Relaxed crystal structures

NiSc7I12 (R-3), relaxed in r2SCAN+rVV10:
{"group": "R-3", "cell": {"a": 14.837, "c": 10.083}, "sites": [["Ni", "3a", 0, 0, 0], ["Sc", "3b", 0, 0, 0.5], ["Sc", "18f", 0.0432, 0.1525, 0.8606], ["I", "18f", 0.0224, 0.5863, 0.6619], ["I", "18f", 0.0526, 0.1822, 0.3344]]}

NiF3 (R-3), relaxed in r2SCAN+rVV10:
{"group": "R-3", "cell": {"a": 4.707, "c": 12.936}, "sites": [["Ni", "3a", 0, 0, 0], ["Ni", "3b", 0, 0, 0.5], ["F", "18f", 0.3198, -0.0289, 0.0861]]}

NiTiO3 (R-3), relaxed in r2SCAN+rVV10:
{"group": "R-3", "cell": {"a": 5.014, "c": 13.667}, "sites": [["Ni", "6c", 0, 0, 0.3495], ["Ti", "6c", 0, 0, 0.1434], ["O", "18f", 0.3141, 0.0135, 0.2474]]}

BaNi2V2O8 (R-3), relaxed in r2SCAN+rVV10:
{"group": "R-3", "cell": {"a": 4.981, "c": 22.329}, "sites": [["Ba", "3a", 0, 0, 0], ["Ni", "6c", 0, 0, 0.1693], ["V", "6c", 0, 0, 0.4247], ["O", "6c", 0, 0, 0.3503], ["O", "18f", 0.3225, -0.0052, 0.1143]]}

MgNi6O7 (R-3), relaxed in r2SCAN+rVV10:
{"group": "R-3", "cell": {"a": 7.783, "c": 7.181}, "sites": [["Mg", "3a", 0, 0, 0], ["Ni", "18f", 0.4284, 0.1424, -0.0009], ["O", "3b", 0, 0, 0.5], ["O", "18f", 0.4293, 0.1428, 0.5008]]}

MgNi6O7 (R-3), relaxed in r2SCAN+U:
{"group": "R-3", "cell": {"a": 7.834, "c": 7.239}, "sites": [["Mg", "3a", 0, 0, 0], ["Ni", "18f", 0.4285, 0.1422, -0.0008], ["O", "3b", 0, 0, 0.5], ["O", "18f", 0.4294, 0.1431, 0.5003]]}

NiFe2TiO6 (R-3), relaxed in r2SCAN+rVV10:
{"group": "R-3", "cell": {"a": 5.003, "c": 27.456}, "sites": [["Fe", "6c", 0, 0, 0.0707], ["Ti", "6c", 0, 0, 0.1785], ["Fe", "6c", 0, 0, 0.3228], ["Ni", "6c", 0, 0, 0.4243], ["O", "18f", 0.7018, 0.0136, 0.1265], ["O", "18f", 0.3105, -0.0005, 0.375]]}

MgNiFe2O6 (R-3), relaxed in r2SCAN+rVV10:
{"group": "R-3", "cell": {"a": 4.938, "c": 27.154}, "sites": [["Fe", "6c", 0, 0, 0.0709], ["Ni", "6c", 0, 0, 0.1707], ["Fe", "6c", 0, 0, 0.3234], ["Mg", "6c", 0, 0, 0.4295], ["O", "18f", 0.7115, 0.0233, 0.1286], ["O", "18f", 0.3107, 0.0001, 0.3757]]}
